Relaxed structures: amorphous SiO2/HfO2 with an oxide layer of 50% Nd and 50% Sr

Each slab has the added oxide between SiO2 below and HfO2 above. Learned potentials melted, quenched and relaxed it. DFT then relaxed only its middle, for up to 12 steps.

A slab (Hf24Nd4O106Si24Sr4), relaxed in r2SCAN:
162
Lattice="10.5 0 0 0 10.5 0 0 0 29" pbc="T T F"
O 4.816 9.271 5.168
O 5.303 1.534 5.294
O 2.946 6.941 5.391
O 7.318 10.379 5.379
O 1.127 8.597 5.482
O 5.71 4.229 5.595
Si 5.718 0.02 5.741
O 1.994 0.681 5.811
O 5.503 6.865 5.876
Si 4.252 7.87 5.883
O 0.053 6.23 5.958
O 3.381 3.003 6.142
O 7.854 5.862 6.093
Si 1.434 7.113 6.077
O 9.991 10.393 6.085
Si 5.011 2.874 6.176
O 0.699 2.908 6.251
Si 1.025 9.971 6.31
Si 8.499 0.38 6.391
O 8.59 2.023 6.369
Si 6.28 5.552 6.382
Si 2.096 2.129 6.567
Si 9.253 5.872 6.926
Si 9.8 2.844 7.098
O 5.594 0.103 7.365
O 3.852 8.416 7.35
O 9.397 4.352 7.465
O 5.571 2.79 7.721
O 1.685 7.072 7.696
O 1.512 9.627 7.84
O 8.112 10.235 7.834
O 6.005 5.307 7.983
O 2.183 1.842 8.172
O 9.069 6.907 8.189
Si 2.499 8.381 8.232
O 10.091 1.973 8.435
Si 6.66 10.375 8.546
Si 5.738 3.947 8.859
O 6.28 8.899 9.145
O 4.331 4.212 9.555
O 6.652 0.861 9.835
Si 2.219 1.76 9.771
Si 9.13 6.687 9.813
O 2.919 8.502 9.759
O 6.915 3.643 9.901
Si 9.902 1.469 9.977
O 9.091 5.119 10.131
O 0.9 1.005 10.341
O 3.558 1.045 10.334
O 2.302 5.737 10.365
O 9.008 0.193 10.46
O 2.11 3.222 10.48
O 0.037 7.234 10.468
O 7.781 7.272 10.532
Si 6.478 8.229 10.592
Si 3.21 4.419 10.678
O 9.275 2.709 10.818
Si 8.222 3.954 10.828
O 5.052 7.538 11.071
Si 7.534 0.387 11.158
Si 3.561 8.235 11.203
Si 1.216 6.466 11.346
O 6.863 9.436 11.637
Si 3.706 0.741 11.945
O 2.28 7.587 12.043
O 3.815 4.354 12.148
O 3.824 9.582 12.056
O 7.726 4.348 12.306
O 0.548 5.536 12.445
O 7.549 1.216 12.501
O 5.035 1.358 12.591
O 2.381 1.103 12.736
Sr 1.698 3.348 13.28
Nd 5.624 3.603 13.473
Sr 1.723 9.599 13.77
Hf 6.364 0.331 14.003
Nd 9.257 5.152 13.97
O 3.64 2.97 14.713
O 7.822 9.638 14.662
O 10.161 3.272 14.817
O 6.488 1.944 15.003
O 4.57 10.357 14.998
O 7.343 4.608 15.183
O 1.828 5.152 15.171
O 4.936 5.271 15.28
O 9.377 7.043 15.263
O 1.561 0.845 15.552
O 6.594 7.19 15.889
Hf 3.542 1.343 15.957
Si 6.363 5.608 15.988
O 1.946 8.658 15.998
Hf 3.284 4.418 16.193
Hf 8.145 8.481 16.174
Hf 0.185 2.826 16.625
Nd 0.821 6.747 16.554
Sr 4.466 8.465 16.741
O 2.137 2.938 17.049
O 10.077 0.909 17.186
O 4.595 2.602 17.224
Nd 6.861 2.702 17.155
O 6.722 9.504 17.244
Hf 1.195 10.1 17.189
O 9.912 8.718 17.377
O 0.107 4.779 17.459
O 3.158 6.044 17.482
O 3.061 0.158 17.613
O 6.419 5.137 17.557
O 9.017 3.006 17.988
O 7.377 1.162 18.732
O 8.221 7.404 18.973
O 1.251 7.485 18.995
O 5.467 7.815 19.001
Hf 9.454 1.139 19.104
Hf 6.516 9.77 19.196
Sr 3.234 2.001 19.293
Hf 10.055 4.267 19.281
O 0.545 10.159 19.317
O 0.441 2.497 19.421
Hf 6.551 6.195 19.35
Hf 2.878 6.259 19.435
Hf 9.93 8.345 19.434
O 8.219 4.89 19.921
O 1.462 4.968 19.895
O 4.683 5.239 19.877
O 8.499 9.868 19.934
O 4.841 10.431 19.895
O 3.014 1.127 21.519
O 6.51 1.123 21.52
O 10.014 1.122 21.525
O 3.016 6.377 21.526
O 6.512 6.373 21.529
O 10.011 6.373 21.529
O 6.51 3.849 21.72
O 10.015 3.846 21.72
O 3.009 3.85 21.721
O 3.01 9.101 21.724
O 6.513 9.096 21.719
O 10.011 9.097 21.716
Hf 1.262 4.961 22.013
Hf 4.761 4.963 22.014
Hf 8.264 4.963 22.011
Hf 1.26 10.213 22.006
Hf 4.763 10.211 22.007
Hf 8.261 10.212 22.006
Hf 3.011 2.374 23.106
Hf 6.51 2.376 23.104
Hf 10.012 2.376 23.107
Hf 3.011 7.627 23.11
Hf 6.513 7.625 23.111
Hf 10.012 7.629 23.108
O 1.269 1.081 23.479
O 4.763 1.081 23.478
O 8.255 1.084 23.476
O 1.26 3.521 23.539
O 4.757 3.521 23.535
O 8.263 3.523 23.531
O 1.268 6.333 23.483
O 4.762 6.33 23.488
O 8.264 6.333 23.484
O 1.257 8.774 23.533
O 4.763 8.771 23.532
O 8.262 8.774 23.532

A slab (Hf24Nd4O106Si24Sr4), relaxed in r2SCAN:
162
Lattice="10.5 0 0 0 10.5 0 0 0 29" pbc="T T F"
O 3.835 1.949 5.072
O 5.42 7.312 5.071
O 7.179 9.641 5.232
O 4.566 9.791 5.154
O 4.214 4.76 5.319
O 2.009 0.063 5.506
O 2.869 7.014 5.61
O 0.617 8.298 5.563
Si 5.799 8.831 5.637
O 9.753 10.49 5.564
Si 3.579 0.453 5.715
O 0.619 5.64 5.698
Si 4.319 6.324 5.814
O 7.817 1.751 5.921
Si 3.627 3.347 5.918
Si 8.202 0.136 6.044
O 2.006 3.444 6.096
Si 0.658 9.84 6.06
O 9.778 3.491 6.206
Si 1.352 7.005 6.158
Si 0.667 4.243 6.528
Si 8.435 2.931 6.906
O 5.976 8.555 7.23
O 3.978 0.544 7.293
O 4.425 3.103 7.314
O 7.401 4.099 7.429
O 4.625 6.351 7.417
O 8.092 10.269 7.639
O 0.725 9.852 7.669
O 1.272 7.04 7.792
O 0.771 4.534 8.127
Si 4.677 1.736 8.152
Si 5.634 7.336 8.243
O 8.822 2.155 8.273
O 6.238 1.427 8.476
Si 7.788 0.97 8.687
O 6.863 6.361 8.693
Si 7.151 4.79 8.888
Si 1.32 5.853 8.93
Si 0.528 9.819 9.249
O 3.833 1.738 9.524
O 4.894 8.003 9.48
O 5.951 4.007 9.663
O 0.253 0.813 9.802
O 2.697 5.556 9.772
O 9.817 8.827 9.846
O 8.442 4.779 9.868
O 1.662 8.917 10.044
O 0.366 6.434 10.097
O 8.144 0.61 10.228
Si 0.479 7.933 10.704
Si 9.584 1.185 10.889
Si 4.646 8.49 10.996
O 4.301 10.089 11.024
Si 3.941 1.202 11.065
O 9.417 2.755 11.103
Si 5.63 3.732 11.247
Si 8.637 4.136 11.344
Si 3.145 5.75 11.352
O 5.201 2.2 11.597
O 3.562 7.342 11.609
O 4.445 4.791 11.652
O 2.65 1.454 11.933
O 5.993 8.349 11.862
Sr 8.372 8.984 11.918
O 7.105 4.001 11.98
O 9.808 0.458 12.276
O 9.601 4.98 12.327
O 0.243 7.991 12.259
O 1.889 5.417 12.36
Si 0.529 4.864 13.204
Nd 1.214 1.135 13.603
O 0.768 3.393 13.799
O 3.096 9.488 13.847
Nd 5.535 8.539 14.112
O 7.804 8.816 14.208
Nd 1.482 7.886 14.401
O 0.26 5.859 14.453
O 5.562 6.525 14.88
O 0.151 9.689 14.924
Sr 8.017 5.853 15.26
Si 3.458 10.218 15.283
O 5.054 10.466 15.275
O 2.675 1.117 15.464
Hf 8.853 9.467 15.728
Sr 5.277 2.326 15.842
O 3.508 3.95 16.011
O 2.682 6.594 15.969
Hf 4.576 5.547 16.316
O 7.966 0.564 16.388
Nd 1.178 4.431 16.448
O 3.024 9.147 16.412
O 6.321 4.467 16.496
O 9.148 4.333 16.673
O 8.46 7.827 16.762
Hf 2.514 7.658 17.847
Sr 2.236 0.616 17.988
O 1.042 2.71 17.991
O 0.942 8.994 18.028
O 6.285 2.371 18.101
Hf 7.859 4.018 18.093
O 1.193 6.078 18.094
O 4.348 6.456 18.116
O 6.326 9.453 18.258
Hf 7.544 0.71 18.372
O 7.089 5.967 18.506
Hf 7.723 7.902 18.673
O 8.804 2.178 18.814
O 8.854 9.768 18.883
O 3.52 8.763 19.173
O 9.381 4.503 19.422
O 4.105 0.919 19.453
O 4.184 4.184 19.559
Hf 0.081 2.679 19.683
Hf 5.432 5.751 19.761
Hf 0.22 5.91 19.845
O 9.314 7.465 19.778
Hf 0.081 9.232 19.786
Hf 5.079 9.635 19.841
Hf 5.189 2.546 19.851
O 0.839 0.687 20.105
O 6.573 0.741 20.293
O 6.632 4.126 20.267
O 1.333 7.659 20.337
O 6.27 7.744 20.256
O 1.26 4.216 20.378
O 0.069 2.442 21.946
O 5.314 2.458 21.945
O 0.072 5.945 21.947
O 5.317 5.947 21.945
O 5.316 9.445 21.937
O 0.066 9.45 21.94
O 2.593 2.451 22.144
O 7.842 2.451 22.139
O 2.596 5.949 22.14
O 7.848 5.945 22.134
O 2.593 9.45 22.133
O 7.84 9.447 22.144
Hf 1.478 0.699 22.426
Hf 6.73 0.699 22.426
Hf 1.48 4.2 22.432
Hf 6.726 4.2 22.429
Hf 1.48 7.7 22.424
Hf 6.729 7.694 22.426
Hf 9.314 2.446 23.528
Hf 4.064 2.451 23.53
Hf 4.065 5.95 23.53
Hf 9.313 5.945 23.527
Hf 4.064 9.449 23.521
Hf 9.316 9.446 23.525
O 0.107 0.694 23.9
O 5.356 0.701 23.893
O 0.107 4.195 23.902
O 5.358 4.202 23.904
O 0.107 7.702 23.894
O 5.357 7.7 23.897
O 2.917 0.698 23.952
O 8.167 0.7 23.953
O 2.916 4.203 23.961
O 8.166 4.2 23.956
O 2.917 7.703 23.951
O 8.167 7.692 23.953

A slab (Hf24Nd4O106Si24Sr4), relaxed in r2SCAN:
162
Lattice="10.5 0 0 0 10.5 0 0 0 29" pbc="T T F"
O 3.696 0.195 5.142
O 1.957 2.213 5.18
O 0.95 10.071 5.229
O 6.264 9.827 5.342
O 7.103 7.134 5.515
O 8.821 9.131 5.525
Si 2.177 0.62 5.602
O 6.562 4.452 5.61
O 9.173 5.46 5.606
O 1.336 4.87 5.696
O 0.394 7.495 5.857
Si 5.102 0.3 5.998
Si 2.313 3.588 6.046
O 3.919 3.954 5.954
Si 7.304 8.705 5.97
Si 10.387 9.056 6.013
O 5.554 1.892 6.118
Si 7.601 5.665 6.052
Si 0.138 5.901 6.207
Si 5.445 3.518 6.412
O 2.238 0.575 7.21
O 4.855 10.169 7.483
O 2.057 3.175 7.593
O 6.982 8.707 7.583
O 10.259 9.547 7.555
O 7.612 5.646 7.675
O 0.058 5.784 7.821
O 5.776 3.847 8.002
Si 1.889 1.726 8.278
Si 5.565 8.991 8.348
O 4.657 7.613 8.388
O 0.335 1.472 8.674
Si 6.919 4.729 8.806
O 2.071 6.991 8.803
Si 10.296 10.442 8.884
O 8.751 0.64 9.173
O 8.046 3.506 9.163
Si 0.745 6.082 9.249
Si 3.447 7.386 9.495
O 2.758 1.533 9.674
O 5.923 9.699 9.713
Si 8.438 2.091 9.915
O 10.137 7.074 10.003
O 1.167 4.935 10.226
O 6.399 5.224 10.209
O 0.097 9.63 10.209
O 4.017 6.247 10.513
O 3.179 8.683 10.463
O 6.975 1.7 10.619
Si 6.206 0.291 10.835
Si 10.206 8.285 11.044
O 9.559 2.388 11.06
O 6.389 7.565 11.134
Si 3.205 1.312 11.244
Si 5.515 6.179 11.194
O 4.791 0.862 11.371
Si 2.461 8.936 11.915
O 2.379 0.076 11.981
O 0.984 8.22 12.048
O 8.893 8.258 12.043
O 6.974 9.997 12.004
O 3.16 2.58 12.244
Sr 2.294 4.85 12.208
Si 7.229 8.432 12.273
Sr 6.006 3.005 12.624
O 5.301 5.477 12.606
Si 9.883 2.484 12.691
O 3.214 8.156 13.109
O 0.627 3.439 13.181
O 10.116 0.985 13.355
O 8.505 2.954 13.48
O 6.722 7.995 13.735
O 6.375 1.391 14.447
Nd 2.103 1.558 14.643
Si 2.651 8.238 14.744
O 5.495 3.892 14.797
Nd 9.485 8.1 14.798
Nd 5.814 6.099 14.902
O 2.524 9.86 14.862
Hf 8.718 1.243 14.957
O 1.277 7.412 14.995
O 8.211 9.905 15.07
O 8.099 6.373 15.311
Sr 5.538 9.858 15.328
Sr 9.534 4.382 15.462
O 3.985 7.598 15.481
Si 5.797 2.541 15.632
O 0.128 2.008 15.744
O 4.359 1.984 15.689
O 7.562 2.648 15.979
O 9.678 8.451 17.104
O 5.632 5.868 17.322
O 5.76 3.141 17.393
O 2.279 3.217 17.442
O 5.729 8.507 17.375
O 2.285 0.73 17.481
O 5.944 0.662 17.543
O 9.164 0.728 17.458
O 9.727 5.808 17.484
O 2.356 8.501 17.509
O 2.372 5.982 17.558
Nd 7.682 7.18 17.596
O 9.322 3.204 17.711
Hf 3.966 2.011 17.835
Hf 0.559 2.054 17.833
Hf 4.05 7.324 17.807
Hf 0.72 7.263 17.864
Hf 7.575 2.068 18.008
Hf 2.329 4.618 19.049
Hf 5.769 4.652 19.003
Hf 5.876 9.817 19.04
Hf 2.338 9.876 19.039
Hf 9.361 9.892 18.997
Hf 9.384 4.642 19.123
O 7.68 8.817 19.163
O 0.643 3.499 19.335
O 4.08 3.478 19.265
O 0.562 8.729 19.289
O 4.096 8.734 19.299
O 7.462 3.519 19.352
O 4.073 0.747 19.457
O 0.549 0.761 19.456
O 0.641 6.042 19.55
O 4.151 6.033 19.483
O 7.607 5.956 19.467
O 7.626 0.754 19.575
O 2.354 4.869 21.177
O 5.856 4.868 21.173
O 9.352 4.867 21.176
O 2.347 10.118 21.177
O 5.852 10.118 21.177
O 9.35 10.117 21.178
O 2.355 2.145 21.377
O 5.857 2.147 21.374
O 9.355 2.146 21.375
O 2.354 7.397 21.371
O 5.853 7.396 21.368
O 9.355 7.395 21.371
Hf 0.604 1.034 21.663
Hf 4.107 1.035 21.661
Hf 7.605 1.033 21.663
Hf 0.605 6.285 21.658
Hf 4.104 6.284 21.657
Hf 7.604 6.284 21.656
Hf 2.356 3.619 22.763
Hf 5.857 3.623 22.761
Hf 9.355 3.619 22.763
Hf 2.353 8.871 22.761
Hf 5.853 8.868 22.76
Hf 9.352 8.87 22.761
O 0.605 4.915 23.131
O 4.107 4.916 23.13
O 7.604 4.919 23.134
O 0.601 10.165 23.135
O 4.101 10.166 23.133
O 7.602 10.166 23.138
O 0.604 2.473 23.191
O 4.108 2.476 23.188
O 7.605 2.477 23.188
O 0.603 7.724 23.183
O 4.104 7.724 23.184
O 7.601 7.725 23.18

A slab (Hf24Nd4O106Si24Sr4), relaxed in r2SCAN:
162
Lattice="10.5 0 0 0 10.5 0 0 0 29" pbc="T T F"
O 8.274 3.358 5.089
O 6.327 1.685 5.17
O 5.627 4.313 5.404
O 10.084 5.055 5.498
O 4.597 10.316 5.53
O 1.891 0.118 5.629
Si 6.782 3.162 5.66
O 0.167 2.249 5.803
Si 9.652 3.538 5.944
O 9.786 10.264 5.93
O 1.067 7.062 5.951
O 9.02 7.674 5.97
O 7.184 9.766 6.032
Si 5.993 0.391 6.098
O 3.303 5.57 6.245
O 3.271 8.268 6.17
Si 0.534 0.724 6.332
Si 10.114 6.482 6.308
Si 3.222 9.884 6.25
Si 8.67 9.215 6.46
Si 4.653 4.762 6.67
Si 2.508 6.942 6.662
O 6.888 3.154 7.289
O 4.352 3.371 7.506
O 9.363 3.619 7.528
O 5.704 0.952 7.622
O 5.41 5.811 7.636
O 3.261 10.345 7.802
O 9.987 6.098 7.9
O 0.81 0.624 7.962
Si 5.638 2.513 8.095
O 8.748 9.251 8.082
O 2.224 7.022 8.255
Si 9.175 4.836 8.566
O 6.569 7.898 8.58
O 7.698 5.417 8.831
Si 6.348 6.304 8.835
Si 2.168 0.381 8.852
Si 7.694 8.867 9.207
O 5.801 2.765 9.637
O 1.769 9.382 9.618
Si 2.155 7.773 9.682
O 6.907 10.207 9.676
O 2.553 1.512 9.918
O 9.845 4.729 10.057
O 3.646 7.76 10.257
O 5.814 6.338 10.4
O 8.4 8.206 10.509
O 1.28 6.648 10.555
O 1.625 3.806 10.793
Si 0.678 5.155 10.983
Si 1.859 2.257 11.225
Si 5.894 2.684 11.236
Si 6.382 10.197 11.187
Si 4.819 7.362 11.289
O 5.541 1.044 11.54
O 5.474 8.921 11.563
O 0.584 1.363 11.695
O 7.34 2.979 11.812
O 4.771 3.693 11.825
Si 8.662 8.772 12.046
O 10.171 9.323 12.099
O 7.731 10.174 12.114
Sr 8.245 5.31 12.415
O 2.836 2.204 12.541
O 0.251 5.264 12.514
O 4.348 6.829 12.672
Si 0.477 0.074 12.79
O 8.178 7.693 13.089
Si 4.018 3.228 13.216
O 1.917 9.99 13.154
Nd 4.129 0.063 13.537
Nd 7.86 1.676 13.695
Sr 2.141 7.214 13.741
O 5.025 2.225 13.942
O 10.053 0.664 14.006
O 8.7 3.792 14.226
O 3.273 4.248 14.18
O 6.238 10.46 14.502
Sr 0.745 3.729 14.676
O 3.821 8.473 15.083
Sr 7.079 7.813 15.379
O 0.529 8.229 15.381
O 6.268 5.39 15.582
O 8.961 6.135 15.725
O 3.484 0.455 15.788
O 1.737 5.722 15.81
O 7.377 2.331 15.925
Hf 7.95 4.344 15.988
Hf 6.5 0.62 16.345
O 8.082 10.027 16.303
Nd 10.327 10.151 16.328
O 1.082 1.793 16.424
Nd 4.174 4.892 16.359
Si 3.687 9.406 16.358
Hf 0.168 6.704 16.535
O 4.776 2.581 17.143
O 9.688 3.942 17.052
O 5.181 9.556 17.055
Hf 2.977 1.656 17.395
O 2.503 9.262 17.469
O 9.638 8.117 17.726
O 2.287 3.616 17.771
Hf 0.265 2.722 18.132
O 6.309 4.379 18.246
O 9.555 1.093 18.392
O 6.008 7.606 18.407
O 6.682 0.755 18.532
O 3.894 5.849 18.59
O 0.712 6.165 18.729
O 4.12 0.726 18.933
O 1.606 1.11 18.85
Hf 5.61 2.602 19.029
Hf 5.703 9.426 19.08
Hf 2.317 4.919 19.346
Hf 6.031 5.941 19.404
Hf 2.332 9.892 19.439
Hf 9.676 7.296 19.451
O 7.956 6.323 19.631
Hf 8.338 0.802 19.808
O 0.699 3.619 19.892
O 4.1 3.57 19.935
O 0.626 8.836 19.943
O 7.65 9.292 19.917
O 7.509 2.635 19.979
O 4.013 8.805 19.956
O 2.343 4.981 21.535
O 5.844 4.985 21.536
O 9.335 4.986 21.537
O 2.343 10.23 21.53
O 5.844 10.234 21.531
O 9.334 10.234 21.531
O 2.346 2.455 21.725
O 5.848 2.457 21.731
O 9.345 2.458 21.729
O 2.345 7.704 21.727
O 5.846 7.706 21.731
O 9.344 7.707 21.729
Hf 0.596 3.57 22.017
Hf 4.096 3.57 22.017
Hf 7.595 3.575 22.02
Hf 0.596 8.818 22.013
Hf 4.097 8.819 22.014
Hf 7.595 8.824 22.017
Hf 2.346 0.983 23.113
Hf 5.846 0.984 23.116
Hf 9.345 0.985 23.115
Hf 2.346 6.233 23.117
Hf 5.846 6.234 23.121
Hf 9.344 6.236 23.12
O 0.597 2.13 23.542
O 4.095 2.129 23.543
O 7.597 2.132 23.543
O 0.594 4.94 23.488
O 4.096 4.939 23.49
O 7.593 4.941 23.498
O 0.596 7.381 23.543
O 4.095 7.381 23.544
O 7.597 7.383 23.545
O 0.593 10.189 23.483
O 4.095 10.188 23.485
O 7.594 10.19 23.493

A slab (Hf24Nd4O106Si24Sr4), relaxed in r2SCAN:
162
Lattice="10.5 0 0 0 10.5 0 0 0 30" pbc="T T F"
O 10.432 10.447 5.374
O 2.629 0.649 5.474
O 0.204 5.222 5.472
O 7.85 9.579 5.497
O 2.8 4.302 5.591
O 0.784 2.546 5.652
O 5.471 4.987 5.703
O 8.093 5.905 5.662
O 9.876 7.841 5.825
O 6.049 7.687 5.856
O 5.212 10.276 5.87
Si 1.084 0.961 5.955
Si 1.238 4.073 6.053
Si 9.383 9.387 6.067
O 4.524 2.376 6.187
Si 6.55 6.152 6.17
Si 9.622 6.257 6.172
Si 4.026 0.804 6.343
Si 4.257 4.004 6.286
Si 6.425 9.243 6.254
O 1.032 0.646 7.543
O 1.184 4.244 7.665
O 9.28 9.691 7.672
O 4.113 4.438 7.844
O 6.723 6.075 7.764
O 9.85 6.064 7.791
O 3.598 0.367 7.876
O 6.734 9.429 7.857
Si 8.024 10.09 8.62
Si 2.177 0.593 8.665
O 7.815 1.216 8.711
Si 0.467 5.274 8.685
O 2.753 2.226 8.993
O 5.628 2.714 8.99
Si 4.026 3.288 9.101
O 1.615 6.248 9.269
Si 6.699 6.259 9.378
Si 6.948 2.161 9.671
O 7.999 3.334 9.848
O 10.347 4.465 9.938
O 8.219 5.935 9.873
O 5.705 5.255 10.104
O 8.321 9.501 10.075
O 1.839 10.44 10.055
O 6.457 7.709 10.157
Si 8.809 4.565 10.405
O 3.293 7.88 10.484
Si 1.85 7.112 10.616
O 3.617 3.826 10.67
O 0.634 8.041 10.971
O 6.613 1.472 11.102
Si 7.536 8.505 11.105
O 4.723 10.065 11.214
Si 1.869 0.278 11.656
Si 3.877 8.756 11.735
O 2.118 6.123 11.928
Si 5.935 0.308 12.008
O 2.661 1.662 11.958
O 8.744 4.311 12.002
O 8.455 7.607 12.011
Si 2.962 3.241 12.095
O 0.365 0.389 12.205
Nd 5.148 5.523 12.195
O 6.98 9.591 12.224
O 2.582 9.527 12.423
O 1.435 3.814 12.654
O 4.656 7.75 12.716
Nd 10.218 8.668 12.86
Nd 9.907 2.312 13.143
O 4 3.762 13.194
Si 1.312 5.417 13.162
O 10.236 5.95 13.277
O 5.549 0.983 13.4
Si 8.672 5.206 13.406
O 7.194 5.832 13.51
O 8.958 4.041 14.466
O 2.13 5.709 14.504
O 0.85 8.473 14.798
O 9.511 1.247 14.883
Sr 5.871 7.662 14.866
Si 5.725 0.944 15.041
O 6.632 10.093 15.301
O 6.352 2.294 15.649
O 4.225 0.802 15.68
O 3.694 8.37 15.729
Hf 1.969 7.315 15.792
Sr 4.097 3.556 16.114
O 8.758 8.297 16.209
O 5.344 5.703 16.306
Sr 0.158 10.285 16.425
Nd 8.609 2.85 16.487
O 0.4 3.323 16.601
O 0.606 6.248 16.998
Hf 7.462 9.534 17.047
Hf 3.618 9.939 17.092
O 8.101 5.216 17.405
O 1.883 8.648 17.393
O 8.529 0.568 17.556
O 5.495 9.45 17.575
O 2.078 0.804 17.657
Hf 9.331 6.92 17.718
Hf 6.265 5.752 17.992
Hf 0.707 4.237 18.221
O 2.763 4.403 18.17
O 7.129 7.721 18.198
O 4.455 1.173 18.68
O 9.39 3.157 18.811
O 5.474 4.03 18.803
O 10.116 8.461 18.763
O 4.732 6.62 19.146
O 9.975 5.652 19.223
O 3.54 9.221 19.207
Hf 1.543 8.325 19.314
Hf 5.421 8.53 19.416
Hf 2.557 1.298 19.485
Sr 9.094 0.901 19.846
Hf 3.662 5.007 19.834
Hf 5.522 2.283 19.898
O 1.303 2.822 19.934
O 2.043 6.45 20.024
O 6.67 10.099 20.093
O 1.326 10.196 20.14
Hf 8.63 4.475 20.172
O 7.305 6.003 20.234
O 7.406 2.672 20.497
O 3.751 2.966 20.49
O 5.253 8.271 21.511
O 10.366 4.68 21.622
O 5.09 5.109 21.634
O 0.04 1.204 21.821
O 0.086 8.165 21.778
O 2.522 8.261 21.803
O 2.539 1.143 21.949
O 5.334 1.296 21.86
O 2.599 4.799 21.863
Hf 1.699 3.007 22.09
Hf 1.492 6.462 22.109
Hf 6.526 9.956 22.096
O 7.794 4.5 22.152
Hf 1.411 9.957 22.173
Hf 6.735 6.326 22.28
O 7.77 8.352 22.323
O 7.845 0.867 22.748
Hf 6.646 2.805 23.238
Hf 4.009 8.234 23.218
Hf 9.373 4.685 23.336
Hf 4.129 4.935 23.372
Hf 9.431 8.027 23.374
Hf 4.061 1.048 23.47
Hf 9.606 1.348 23.469
O 3.285 3.012 23.541
O 0.37 3.011 23.616
O 0.179 6.437 23.678
O 2.866 6.552 23.707
O 5.358 6.764 23.654
O 5.304 9.771 23.666
O 8.239 6.377 23.797
O 2.755 9.894 23.779
O 10.277 9.922 23.822
O 8.457 2.957 24.178
O 5.817 4.29 24.158
O 5.587 1.738 24.478

A slab (Hf24Nd4O106Si24Sr4), relaxed in r2SCAN:
162
Lattice="10.5 0 0 0 10.5 0 0 0 29" pbc="T T F"
O 8.019 7.15 5.081
O 6.321 9.27 5.186
O 5.318 6.712 5.332
O 8.17 0.663 5.536
O 4.869 4.063 5.473
O 5.598 1.404 5.708
O 0.346 6.641 5.728
Si 6.573 7.713 5.659
O 3.066 2.214 5.886
Si 6.651 0.181 5.973
O 2.818 5.676 5.979
O 0.367 1.914 6.124
Si 4.449 5.534 6.073
Si 9.285 6.987 6.119
Si 4.62 2.615 6.206
O 8.524 3.012 6.305
Si 9.27 1.555 6.401
O 1.88 10.378 6.451
Si 1.857 1.486 6.683
Si 1.638 6.504 6.73
O 9.398 8.479 6.772
O 8.886 5.684 7.002
O 2.342 7.92 7.05
O 6.735 7.722 7.279
Si 8.494 4.187 7.418
O 6.513 10.289 7.571
O 9.37 0.597 7.724
O 4.791 5.529 7.669
Si 1.972 9.331 7.685
O 4.869 2.918 7.807
Si 9.541 9.507 8.028
O 7.057 4.287 8.118
O 1.124 5.967 8.196
O 2.27 1.735 8.271
O 9.59 3.572 8.446
Si 6.81 8.898 8.389
Si 5.484 4.293 8.463
O 0.569 9.319 8.521
O 3.149 9.835 8.677
O 8.346 9.024 9.018
Si 2.974 0.872 9.446
O 5.845 8.364 9.534
Si 1.257 5.441 9.747
O 4.387 1.457 10.012
O 5.231 4.054 10.014
Si 9.4 3.784 10.083
O 1.927 3.965 10.106
O 10.204 5.236 10.265
O 10.279 2.547 10.671
O 1.792 6.599 10.688
O 2.039 1.29 10.758
Si 4.965 2.709 10.883
O 8.119 3.95 10.967
Si 1.328 2.739 11.069
Si 5.981 8.65 11.123
O 6.704 10.101 11.118
O 6.289 2.125 11.623
O 7.124 7.67 11.838
O 4.57 8.527 11.8
Sr 9.791 7.065 11.853
O 4.123 3.324 12.129
Si 6.689 0.686 12.286
O 5.567 5.644 12.283
Nd 3.003 7.152 12.5
O 1.26 3.214 12.637
O 8.054 0.945 13.05
Si 6.724 6.575 13.025
Si 4.742 4.476 13.132
O 0.965 8.296 13.062
Nd 7.978 3.334 13.248
O 5.568 0.186 13.355
O 8.139 5.867 13.397
O 3.518 5.258 13.779
O 0.836 5.583 14.037
Si 0.858 3.943 14.051
O 5.87 3.95 14.133
O 6.069 7.303 14.291
O 3.051 10.303 14.498
O 9.916 3.451 14.642
Si 4.611 0.249 14.659
Hf 1.486 9.022 14.771
O 3.064 7.554 14.989
O 4.497 1.751 15.168
O 2.017 3.642 15.165
Sr 7.761 10.33 15.255
O 0.367 0.043 15.442
O 7.567 2.375 15.516
Hf 2.433 5.666 15.675
O 5.308 9.704 15.715
Sr 9.441 6.318 15.759
Hf 5.007 7.681 16.011
Nd 2.241 1.536 16.142
O 0.716 8.093 16.33
Nd 5.659 3.37 16.422
O 4.194 5.553 16.586
O 8.59 8.398 16.688
Hf 9.068 2.744 16.777
O 1.175 5.573 17.194
O 6.388 6.902 17.216
O 8.855 0.664 17.258
O 0.508 2.575 17.297
O 8.555 4.693 17.276
Hf 10.298 9.623 17.374
O 4.136 2.011 17.665
O 4.076 7.969 17.781
O 1.389 0.238 18.021
O 7.867 2.654 18.475
Hf 7.742 7.942 18.518
O 6.669 9.567 18.631
O 5.386 4.323 18.669
Hf 4.69 6.269 18.705
Sr 4.249 10.038 18.982
O 9.227 9.244 19.054
Hf 7.912 0.619 19.185
Hf 0.985 1.997 19.194
O 2.355 3.722 19.2
Hf 1.119 5.339 19.181
Hf 8.415 4.511 19.319
Hf 4.285 2.833 19.436
O 10.2 3.792 19.492
O 9.53 6.293 19.477
O 2.804 6.387 19.679
O 6.364 6.739 19.739
O 9.745 1.255 19.832
O 6.001 1.464 19.79
O 2.832 1.366 19.868
O 0.969 5.18 21.411
O 4.464 5.181 21.413
O 7.973 5.184 21.413
O 0.964 10.431 21.405
O 4.474 10.432 21.407
O 7.968 10.433 21.406
O 0.973 2.459 21.594
O 4.467 2.46 21.599
O 7.97 2.459 21.599
O 0.97 7.705 21.604
O 4.469 7.707 21.601
O 7.967 7.708 21.602
Hf 2.719 1.342 21.885
Hf 6.218 1.342 21.887
Hf 9.72 1.34 21.886
Hf 2.719 6.588 21.896
Hf 6.218 6.592 21.893
Hf 9.718 6.589 21.896
Hf 0.971 3.924 22.992
Hf 4.468 3.924 22.994
Hf 7.972 3.925 22.992
Hf 0.969 9.175 22.99
Hf 4.47 9.176 22.99
Hf 7.969 9.179 22.991
O 2.719 2.772 23.419
O 6.218 2.778 23.415
O 9.722 2.775 23.412
O 2.714 5.215 23.369
O 6.219 5.218 23.364
O 9.723 5.217 23.37
O 2.721 8.025 23.422
O 6.217 8.028 23.419
O 9.717 8.027 23.419
O 2.716 10.466 23.353
O 6.221 10.471 23.362
O 9.718 10.469 23.361
